Relaxed surfaces of Ti3VC2Sb2 (P3m1)

Miller indices refer to the conventional cell with roughly a = 3.2 Å, c = 12.9 Å. A slab's termination, or an adsorbate's site, needn't be the most stable one. Unless it was free, the lattice is the bulk crystal's, which may come from another functional.

A (0001) slab with H added as an adsorbate (8 C, 1 H, 8 Sb, 12 Ti and 4 V atoms), relaxed in RPBE with the first 22 atoms held:
33
Lattice="3.2592 5.6451 0 -3.2592 5.6451 0 0 0 27.7514" pbc="T T F"
Sb 0 0.107 6.04
Sb 0 5.752 6.04
V -1.63 4.768 8.202
V 1.63 4.768 8.202
V 0 1.811 8.251
V 0 7.456 8.251
C 0 3.763 9.144
C -1.63 6.586 9.144
C 1.63 6.586 9.144
C 0 9.408 9.144
Ti 0 0 10.207
Ti -1.63 2.823 10.207
Ti 1.63 2.823 10.207
Ti 0 5.645 10.207
Sb 0 1.882 12.475
Sb -1.63 4.704 12.475
Sb 1.63 4.704 12.475
Sb 0 7.527 12.475
Ti 0 0 14.724
Ti -1.63 2.823 14.724
Ti 1.63 2.823 14.724
Ti 0 5.645 14.724
C -0.004 3.761 15.817
C 1.648 6.596 15.809
C -0.003 9.408 15.796
C -1.634 6.58 15.851
Ti -0.006 1.915 16.909
Ti -1.592 4.678 16.948
Ti 1.575 4.734 16.903
Ti 0.015 7.477 16.925
H -0.032 5.642 17.831
Sb -1.416 2.69 19.177
Sb -0.932 9.003 19.243

A (0001) slab with H added as an adsorbate (8 C, 1 H, 8 Sb, 12 Ti and 4 V atoms), relaxed in RPBE with the first 22 atoms held:
33
Lattice="3.2592 5.6451 0 -3.2592 5.6451 0 0 0 27.7514" pbc="T T F"
Sb -1.63 2.833 6.099
Sb 1.63 2.833 6.099
Ti 0 1.909 8.36
Ti -1.63 4.659 8.358
Ti 1.63 4.659 8.358
Ti 0 7.554 8.36
C 0 3.763 9.44
C -1.63 6.586 9.44
C 1.63 6.586 9.44
C 0 9.408 9.44
Ti 0 0 10.528
Ti -1.63 2.823 10.528
Ti 1.63 2.823 10.528
Ti 0 5.645 10.528
Sb 0 1.882 12.776
Sb -1.63 4.704 12.776
Sb 1.63 4.704 12.776
Sb 0 7.527 12.776
Ti 0 0 15.044
Ti -1.63 2.823 15.044
Ti 1.63 2.823 15.044
Ti 0 5.645 15.044
C 0.013 3.778 16.127
C -1.63 6.585 16.132
C 1.63 6.565 16.076
C -0.013 9.423 16.127
V -0.099 1.861 17.048
V 0.099 7.506 17.048
V -1.63 4.656 17.112
V 1.63 4.788 17.074
H 1.63 8.429 17.963
Sb -0.018 0.095 19.22
Sb 0.018 5.741 19.22

A (0001) slab (8 C, 8 Sb, 12 Ti and 4 V atoms), relaxed in RPBE with the first 22 atoms held:
32
Lattice="3.2592 5.6451 0 -3.2592 5.6451 0 0 0 27.7514" pbc="T T F"
Sb 0 0.107 6.04
Sb 0 5.752 6.04
V -1.63 4.768 8.202
V 1.63 4.768 8.202
V 0 1.811 8.251
V 0 7.456 8.251
C 0 3.763 9.144
C -1.63 6.586 9.144
C 1.63 6.586 9.144
C 0 9.408 9.144
Ti 0 0 10.207
Ti -1.63 2.823 10.207
Ti 1.63 2.823 10.207
Ti 0 5.645 10.207
Sb 0 1.882 12.475
Sb -1.63 4.704 12.475
Sb 1.63 4.704 12.475
Sb 0 7.527 12.475
Ti 0 0 14.724
Ti -1.63 2.823 14.724
Ti 1.63 2.823 14.724
Ti 0 5.645 14.724
C -0.011 3.768 15.816
C 1.639 6.592 15.828
C -0.006 9.406 15.778
C -1.618 6.575 15.897
Ti 1.645 4.688 16.847
Ti -0.016 1.924 16.887
Ti -1.676 4.622 16.914
Ti 0.027 7.581 16.889
Sb -1.317 2.771 19.205
Sb -0.81 9.145 19.221

A (0001) slab with O added as an adsorbate (8 C, 1 O, 8 Sb, 12 Ti and 4 V atoms), relaxed in RPBE with the first 22 atoms held:
33
Lattice="3.2592 5.6451 0 -3.2592 5.6451 0 0 0 27.7514" pbc="T T F"
Sb 0 0.107 6.04
Sb 0 5.752 6.04
V -1.63 4.768 8.202
V 1.63 4.768 8.202
V 0 1.811 8.251
V 0 7.456 8.251
C 0 3.763 9.144
C -1.63 6.586 9.144
C 1.63 6.586 9.144
C 0 9.408 9.144
Ti 0 0 10.207
Ti -1.63 2.823 10.207
Ti 1.63 2.823 10.207
Ti 0 5.645 10.207
Sb 0 1.882 12.475
Sb -1.63 4.704 12.475
Sb 1.63 4.704 12.475
Sb 0 7.527 12.475
Ti 0 0 14.724
Ti -1.63 2.823 14.724
Ti 1.63 2.823 14.724
Ti 0 5.645 14.724
C -0.001 3.756 15.81
C -1.622 6.579 15.849
C 1.638 6.59 15.812
C 0.006 9.406 15.756
Ti -0.018 1.894 16.876
Ti -1.489 4.74 17.024
Ti 1.487 4.785 16.982
Ti 0.036 7.386 17.019
O 0.006 5.639 17.99
Sb -1.244 2.609 19.213
Sb -0.377 9.567 19.254

A (0001) slab with O added as an adsorbate (8 C, 1 O, 8 Sb, 12 Ti and 4 V atoms), relaxed in RPBE with the first 22 atoms held:
33
Lattice="3.2592 5.6451 0 -3.2592 5.6451 0 0 0 27.7514" pbc="T T F"
Sb -1.63 2.833 6.099
Sb 1.63 2.833 6.099
Ti 0 1.909 8.36
Ti -1.63 4.659 8.358
Ti 1.63 4.659 8.358
Ti 0 7.554 8.36
C 0 3.763 9.44
C -1.63 6.586 9.44
C 1.63 6.586 9.44
C 0 9.408 9.44
Ti 0 0 10.528
Ti -1.63 2.823 10.528
Ti 1.63 2.823 10.528
Ti 0 5.645 10.528
Sb 0 1.882 12.776
Sb -1.63 4.704 12.776
Sb 1.63 4.704 12.776
Sb 0 7.527 12.776
Ti 0 0 15.044
Ti -1.63 2.823 15.044
Ti 1.63 2.823 15.044
Ti 0 5.645 15.044
C -0.038 3.783 16.111
C -1.629 6.553 16.05
C 1.629 6.596 16.135
C 0.038 9.428 16.109
V 0.23 1.931 17.1
V -1.63 4.796 17.073
V -0.229 7.577 17.1
V 1.63 4.45 17.158
O -1.63 8.402 18.194
Sb -3.161 5.676 19.222
Sb -0.093 5.682 19.22
